Relaxed structures from a DFT study of a free-standing 1.17 nm thick (001) film of TaAs (I41md); 8 atomic layers, unlike faces with the top one Ta-terminated

They can include metastable forms, forms that only their symmetry keeps from distorting, and reference structures, such as a clean host or a free molecule. Many lattices were held, and may come from another functional.

A film (4 As and 4 Ta atoms), relaxed in PBEsol:
8
Lattice="3.4446 0 0 0 3.4446 0 0 0 24.8" pbc="T T F"
As 0 1.722 7.529
Ta 1.722 0 8.54
As 0 0 10.487
Ta 1.722 1.722 11.46
As 1.722 0 13.4
Ta 0 1.722 14.355
As 1.722 1.722 16.335
Ta 0 0 17.093

A film (4 As and 4 Ta atoms), relaxed in r2SCAN:
8
Lattice="3.4446 0 0 0 3.4446 0 0 0 24.8" pbc="T T F"
As 0 1.722 7.449
Ta 1.722 0 8.495
As 0 0 10.458
Ta 1.722 1.722 11.457
As 1.722 0 13.412
Ta 0 1.722 14.396
As 1.722 1.722 16.395
Ta 0 0 17.138

A film (4 As and 4 Ta atoms, net moment 1.5 μB), relaxed in r2SCAN:
8
Lattice="3.4446 0 0 0 3.4446 0 0 0 24.8" pbc="T T F"
As 0 1.722 7.448
Ta 1.722 0 8.497
As 0 0 10.458
Ta 1.722 1.722 11.454
As 1.722 0 13.412
Ta 0 1.722 14.398
As 1.722 1.722 16.394
Ta 0 0 17.14
